Relaxed surfaces of Sr2AuTe (Cmcm)

Miller indices refer to the conventional cell with roughly a = 4.5 Å, b = 25.0 Å, c = 4.7 Å. A slab's termination, or an adsorbate's site, needn't be the most stable one. Unless it was free, the lattice is the bulk crystal's, which may come from another functional.

A (010) slab (2 Au, 4 Sr and 2 Te atoms), relaxed in r2SCAN+rVV10 with the first 4 atoms held:
8
Lattice="4.5249 0 0 0 4.7113 0 0 0 24.998" pbc="T T F"
Au 2.262 1.178 10.085
Sr 0 3.533 10.709
Sr 2.262 1.178 13.631
Te 0 3.533 13.945
Sr 0 1.178 7.647
Au 2.262 3.533 8.414
Te 2.262 1.178 17.147
Sr 0 3.533 17.17

A (010) slab (2 Au, 4 Sr and 2 Te atoms), relaxed in r2SCAN+rVV10:
8
Lattice="4.5249 0 0 0 4.7113 0 0 0 24.8805" pbc="T T F"
Te 0 1.178 7.668
Sr 2.262 3.533 8.153
Sr 0 1.178 10.922
Au 2.262 3.533 11.571
Au 2.262 1.178 13.31
Sr 0 3.533 13.958
Sr 2.262 1.178 16.728
Te 0 3.533 17.213

A (111) slab (8 Au, 16 Sr and 8 Te atoms), relaxed in r2SCAN+rVV10:
32
Lattice="6.5323 0 0 1.5672 12.6255 0 0 0 26.4988" pbc="T T F"
Sr 3.836 1.734 7.953
Te 3.99 4.961 8.009
Au 0.602 1.299 8.159
Sr 0.714 4.687 8.235
Te 7.297 8.018 8.368
Sr 4.03 8.269 8.617
Sr 7.292 11.159 9.146
Au 3.927 11.823 9.282
Au 4.113 0.785 10.984
Sr 0.805 1.395 11.19
Sr 4.099 4.29 11.339
Te 0.838 4.606 11.48
Te 4.133 7.59 11.809
Sr 7.396 7.897 11.762
Sr 4.112 10.788 12.276
Au 7.373 11.398 12.297
Au 0.99 0.384 14.201
Sr 4.251 0.994 14.223
Sr 0.967 3.885 14.737
Te 4.23 4.192 14.69
Te 0.993 7.176 15.019
Sr 4.264 7.492 15.16
Sr 7.558 10.387 15.309
Au 4.25 10.997 15.515
Au 6.003 12.585 17.217
Sr 1.071 0.623 17.353
Sr 4.333 3.513 17.882
Te 1.066 3.764 18.131
Sr 1.116 7.095 18.264
Au 7.762 10.483 18.339
Te 4.373 6.821 18.49
Sr 4.527 10.048 18.546

A (101) slab (14 Au, 28 Sr and 14 Te atoms), relaxed in r2SCAN+rVV10:
56
Lattice="6.5323 0 0 0 25.0393 0 0 0 25.1905" pbc="T T F"
Te 3.963 4.698 7.488
Te 0.697 7.822 7.488
Sr 3.823 1.48 7.843
Sr 0.692 4.471 7.764
Sr 3.958 8.049 7.764
Sr 0.557 11.04 7.843
Au 0.594 1.098 8.122
Au 3.86 11.422 8.122
Te 2.486 17.263 9.186
Te 5.752 20.296 9.186
Sr 5.747 16.973 9.34
Sr 2.481 20.586 9.34
Au 5.634 13.386 9.501
Sr 2.471 14.055 9.478
Sr 5.737 23.504 9.478
Au 2.368 24.173 9.501
Sr 4.097 4.433 10.872
Sr 0.831 8.086 10.872
Au 4.124 0.921 10.957
Te 0.835 4.776 10.991
Te 4.101 7.743 10.991
Au 0.857 11.599 10.957
Sr 0.828 1.552 11.118
Sr 4.094 10.967 11.118
Au 2.548 13.438 12.595
Sr 5.815 14.038 12.595
Sr 2.548 16.967 12.595
Te 5.815 17.271 12.595
Te 2.548 20.287 12.595
Sr 5.815 20.592 12.595
Sr 2.548 23.521 12.595
Au 5.815 24.121 12.595
Sr 4.269 1.552 14.072
Sr 1.003 10.967 14.072
Au 0.973 0.921 14.234
Te 4.262 4.776 14.2
Te 0.996 7.743 14.2
Au 4.24 11.599 14.234
Sr 1 4.433 14.318
Sr 4.266 8.086 14.318
Au 5.995 13.386 15.689
Sr 2.626 14.055 15.713
Sr 5.893 23.504 15.713
Au 2.729 24.173 15.689
Sr 5.882 16.973 15.85
Sr 2.616 20.586 15.85
Te 2.611 17.263 16.005
Te 5.877 20.296 16.005
Au 4.503 1.098 17.069
Au 1.237 11.422 17.069
Sr 1.274 1.48 17.348
Sr 4.54 11.04 17.348
Sr 4.405 4.471 17.426
Sr 1.139 8.049 17.426
Te 1.134 4.698 17.702
Te 4.4 7.822 17.702
